Relaxed surfaces of YTl3O6 (Ia-3)

Miller indices refer to the conventional cell with roughly a = 10.6 Å. A slab's termination, or an adsorbate's site, needn't be the most stable one. Unless it was free, the lattice is the bulk crystal's, which may come from another functional.

A (111) slab (96 O, 48 Tl and 16 Y atoms), relaxed in r2SCAN:
160
Lattice="15.0344 0 0 7.5172 13.0202 0 0 0 26.7113" pbc="T T F"
O 15.179 2.082 7.722
O 9.248 11.854 7.722
O 20.676 12.104 7.722
O 3.896 1.828 8.104
O 7.365 2.229 8.149
O 11.503 2.46 8.104
O 9.421 5.264 8.149
O 5.765 5.527 8.149
O 7.153 8.732 8.104
O 13.096 5.299 8.252
O 18.932 8.692 8.252
O 13.075 12.049 8.252
Y 0 0 8.549
Tl 9.422 3.053 8.506
Tl 5.45 3.334 8.506
Tl 7.679 6.633 8.506
Tl 11.613 0.233 8.679
Tl 1.913 2.846 8.679
Tl 9.026 9.941 8.679
Y 7.462 0.063 8.755
Tl 13.486 3.137 8.843
Y 11.249 6.43 8.755
Y 3.841 6.527 8.755
Tl 20.609 10.111 8.843
Tl 11.008 12.792 8.843
Tl 14.8 6.308 8.935
Tl 17.206 9.663 8.935
Tl 13.097 10.069 8.935
O 16.656 7.222 8.99
O 12.961 8.005 8.99
O 15.486 10.813 8.99
O 9.562 0.695 9.21
O 3.338 4.392 9.21
O 9.652 7.933 9.21
O 15.353 4.156 9.676
O 10.957 10.667 9.676
O 18.794 11.218 9.676
O 1.719 0.891 9.884
O 13.403 1.044 9.884
O 7.429 11.086 9.884
O 9.241 3.327 10.702
O 5.778 3.354 10.702
O 7.533 6.34 10.702
O 7.218 0.138 10.901
O 11.306 6.182 10.901
O 4.028 6.7 10.901
O 14.669 6.613 11.249
O 17.008 9.397 11.249
O 13.427 10.031 11.249
O 4.164 0.032 11.285
O 12.924 3.59 11.285
O 5.463 9.398 11.285
Tl 9.166 1.191 11.533
Tl 3.966 4.487 11.533
Tl 9.42 7.342 11.533
Tl 16.901 7.293 11.645
Tl 12.9 7.757 11.645
Tl 15.302 10.99 11.645
Y 7.517 4.34 11.767
Y 14.953 4.358 11.853
Y 18.818 10.771 11.853
Y 11.332 10.912 11.853
Tl 2.125 0.922 12.019
Tl 5.637 1.409 12.003
Tl 13.173 1.38 12.019
Tl 10.996 4.177 12.003
Tl 5.919 7.434 12.003
Tl 7.253 10.718 12.019
O 17.033 5.202 12.339
O 11.023 8.689 12.339
O 17.048 12.15 12.339
O 15.363 2.205 12.415
O 9.263 11.633 12.415
O 20.478 12.202 12.415
O 10.918 1.914 12.617
O 3.716 2.608 12.617
O 7.918 8.498 12.617
O 7.505 2.315 12.842
O 9.277 5.342 12.842
O 5.769 5.363 12.842
O 13.275 7.678 13.87
O 16.782 7.657 13.87
O 15.047 10.705 13.87
O 14.634 4.522 14.095
O 18.836 10.412 14.095
O 11.634 11.106 14.095
O 2.074 0.818 14.296
O 13.289 1.387 14.296
O 7.189 10.815 14.296
O 5.504 0.87 14.372
O 11.529 4.331 14.372
O 5.519 7.819 14.372
Tl 15.299 2.302 14.693
Tl 16.632 5.586 14.708
Tl 11.556 8.843 14.708
Tl 9.378 11.641 14.693
Tl 16.915 11.611 14.708
Tl 20.426 12.098 14.693
Y 11.22 2.108 14.859
Y 3.733 2.25 14.859
Y 7.599 8.662 14.859
Y 15.034 8.68 14.944
Tl 7.249 2.03 15.067
Tl 9.652 5.263 15.067
Tl 5.65 5.727 15.067
Tl 13.132 5.678 15.178
Tl 18.586 8.533 15.178
Tl 13.386 11.829 15.178
O 17.088 3.622 15.426
O 9.627 9.43 15.426
O 18.388 12.988 15.426
O 9.125 2.99 15.463
O 5.544 3.623 15.463
O 7.883 6.408 15.463
O 18.524 6.32 15.811
O 11.246 6.839 15.811
O 15.334 12.882 15.811
O 15.019 6.68 16.01
O 13.31 9.694 16.01
O 16.774 9.667 16.01
O 15.123 1.935 16.828
O 9.149 11.977 16.828
O 20.832 12.129 16.828
O 3.758 1.802 17.036
O 11.595 2.354 17.036
O 7.199 8.865 17.036
O 12.9 5.087 17.501
O 19.214 8.628 17.501
O 12.99 12.326 17.501
O 7.065 2.207 17.722
O 9.59 5.015 17.722
O 5.896 5.798 17.722
Tl 9.454 2.951 17.777
Tl 5.346 3.357 17.777
Tl 7.752 6.712 17.777
Tl 11.543 0.228 17.869
Tl 1.943 2.91 17.869
Tl 9.066 9.883 17.869
Tl 13.526 3.079 18.033
Y 18.71 6.494 17.956
Y 11.303 6.59 17.956
Tl 20.639 10.174 18.033
Tl 10.938 12.787 18.033
Y 15.09 12.957 17.956
Y 0 0 18.162
Tl 14.873 6.387 18.205
Tl 17.101 9.687 18.205
Tl 13.129 9.967 18.205
O 9.477 0.971 18.459
O 3.62 4.328 18.459
O 9.455 7.722 18.459
O 15.399 4.288 18.607
O 16.787 7.493 18.562
O 13.13 7.756 18.562
O 11.049 10.56 18.607
O 15.186 10.791 18.562
O 18.656 11.192 18.607
O 1.875 0.916 18.99
O 13.304 1.166 18.99
O 7.373 10.938 18.99

A (332) slab (120 O, 60 Tl and 20 Y atoms), relaxed in r2SCAN with the first 80 atoms held:
200
Lattice="15.0344 0 0 0 17.6294 0 0 0 27.3417" pbc="T T F"
O 7.849 11.454 11.438
O 4.09 2.841 11.533
Tl 11.023 7.104 11.577
Tl 9.144 4.114 11.686
O 2.048 8.1 11.779
Tl 2.132 3.899 12.143
Tl 5.638 4.33 12.067
Tl 13.155 4.33 12.067
O 5.806 17.533 12.071
O 15.023 13.786 12.183
O 9.549 16.987 12.167
O 12.992 16.977 12.151
Tl 7.77 0.909 12.253
O 0.321 5.163 12.28
O 5.79 8.373 12.262
O 9.233 8.392 12.259
O 11.596 14.208 12.388
Y 3.759 0.801 12.481
Y 11.276 0.801 12.481
O 3.748 5.59 12.475
O 3.77 13.642 12.488
O 10.955 5.024 12.575
Tl 14.782 0.694 12.71
O 13.318 10.84 12.704
O 1.727 10.859 12.7
O 7.197 14.069 12.683
O 13.003 2.246 12.795
O 9.56 2.255 12.812
O 7.528 5.446 12.78
Tl 5.385 15.333 12.819
O 1.711 1.699 12.892
Tl 1.879 14.902 12.896
Tl 9.397 14.902 12.896
O 5.469 11.132 13.184
Tl 13.408 15.118 13.276
Tl 11.528 12.128 13.386
O 3.427 16.392 13.43
O 14.703 7.778 13.525
Y 0 12.02 13.615
Y 7.517 12.02 13.615
O 0.332 16.262 13.705
O 11.607 7.649 13.8
Tl 3.506 11.912 13.843
Tl 1.627 8.922 13.953
O 9.565 12.908 14.045
O 13.324 4.712 14.337
Tl 5.638 9.138 14.334
Tl 13.155 9.138 14.334
O 7.506 0.964 14.45
O 2.031 4.165 14.434
O 5.475 4.156 14.417
Tl 9.649 8.707 14.41
Tl 0.253 5.717 14.519
O 7.838 9.971 14.546
O 1.716 13.2 14.525
O 13.307 13.181 14.529
O 4.079 1.386 14.654
Y 3.759 5.609 14.748
Y 11.276 5.609 14.748
O 11.265 10.398 14.741
O 11.287 0.821 14.754
O 3.438 9.832 14.841
O 14.714 1.247 14.95
Tl 7.265 5.502 14.976
O 0.011 10.254 15.046
O 5.801 15.648 14.97
O 9.244 15.667 14.967
Tl 12.902 2.512 15.086
O 2.042 7.063 15.079
O 5.486 7.054 15.062
Tl 1.879 2.081 15.162
Tl 9.397 2.081 15.162
O 9.228 6.507 15.159
Tl 5.891 2.296 15.543
O 12.987 15.94 15.45
O 10.944 3.57 15.696
Tl 4.011 16.936 15.653
O 7.186 12.586 15.791
Y 0 16.828 15.881
Y 7.517 16.828 15.881
O 0.112 4.176 7.676
O 3.834 3.747 7.89
O 11.514 4.761 8.001
O 7.373 4.399 8.148
O 1.686 0.939 8.219
O 13.175 1.216 8.184
Tl 9.442 5.06 8.436
Tl 1.788 5.18 8.508
Tl 5.21 5.12 8.626
O 5.566 1.288 8.786
Tl 13.468 5.411 8.755
Y 0.012 2.281 8.867
Tl 11.652 2.475 8.937
O 3.433 6.423 9
Y 7.476 2.328 9.098
Tl 3.393 2.065 9.207
O 0.139 6.564 9.203
O 14.666 15.597 9.18
O 11.425 15.638 9.342
O 9.613 3.018 9.386
Tl 1.474 16.879 9.522
Tl 13.122 17.109 9.732
O 7.967 0.209 9.781
O 1.919 12.255 9.845
O 13.276 12.552 9.797
Tl 5.541 17.11 9.809
O 7.627 9.057 9.942
O 5.579 12.361 9.922
Tl 9.714 16.719 9.872
O 1.687 3.413 10.015
O 13.345 3.52 10.002
Tl 0.178 13.633 9.981
O 3.999 9.516 10.226
O 11.269 0.731 10.269
O 11.338 8.978 10.277
Y 3.704 13.486 10.307
Y 11.417 13.632 10.284
O 5.44 15.11 10.337
O 3.399 0.159 10.373
O 5.886 5.997 10.433
O 9.244 6.008 10.396
O 9.157 14.386 10.449
O 14.966 0.624 10.508
O 14.857 9.425 10.469
Tl 12.948 10.46 10.545
Tl 7.287 13.453 10.452
O 2.148 15.053 10.476
Tl 1.903 10.153 10.609
Tl 9.428 10.051 10.669
O 12.94 6.34 10.943
Tl 5.94 10.298 10.861
Tl 3.972 7.375 11.058
O 10.852 11.665 11.139
O 7.234 2.922 11.169
Y 7.51 7.286 11.293
Y 15.013 7.303 11.275
O 7.853 3.497 15.992
Tl 11.043 16.702 16.034
O 4.122 12.412 16.184
Tl 9.116 13.692 16.225
O 2.056 0.039 16.284
O 9.27 0.345 16.728
O 0.051 5.707 16.699
O 12.903 8.956 16.75
Tl 13.239 13.836 16.689
Tl 5.652 13.942 16.699
O 5.821 0.41 16.755
O 11.63 6.237 16.847
O 5.913 9.624 16.803
Tl 7.765 10.562 16.795
Tl 2.08 13.396 16.796
O 0.243 14.704 16.752
O 9.59 8.909 16.929
Y 11.332 10.506 16.92
O 3.82 5.522 16.97
Y 3.655 10.338 16.961
O 3.82 15.214 17.027
O 1.617 2.793 17.226
O 13.34 2.943 17.191
Tl 14.831 10.246 17.246
O 10.984 14.461 17.152
O 7.595 15.051 17.232
O 9.47 11.702 17.292
O 7.113 6.116 17.433
Tl 9.5 6.879 17.423
Tl 5.349 7.212 17.37
O 1.72 11.206 17.359
O 13.089 11.751 17.353
Tl 1.912 6.839 17.523
Tl 13.542 7.045 17.705
O 5.559 3.201 17.825
O 3.635 8.296 17.843
Tl 11.595 4.218 18.01
O 14.606 17.408 17.983
Y 7.647 3.919 18.116
O 0.305 8.289 18.116
Tl 3.39 3.81 18.291
Y 0.005 4.063 18.366
O 11.524 17.244 18.371
O 9.525 5.058 18.462
Tl 1.525 0.964 18.634
Tl 13.142 1.251 18.705
Tl 9.632 0.812 18.868
Tl 5.557 1.192 18.853
O 2.067 13.966 18.92
O 1.838 5.18 19.004
O 13.277 5.321 18.996
Tl 0.297 15.36 18.994
O 7.823 1.931 19.082
O 11.244 2.306 19.142
O 5.644 14.086 19.126
O 13.309 14.721 19.084
Y 11.246 15.295 19.104
Y 3.754 15.4 19.19
O 3.492 1.891 19.292
Tl 7.243 15.427 19.415
O 14.911 2.18 19.566
O 1.947 16.674 19.572
O 5.507 16.851 19.617
O 9.195 16.131 19.713
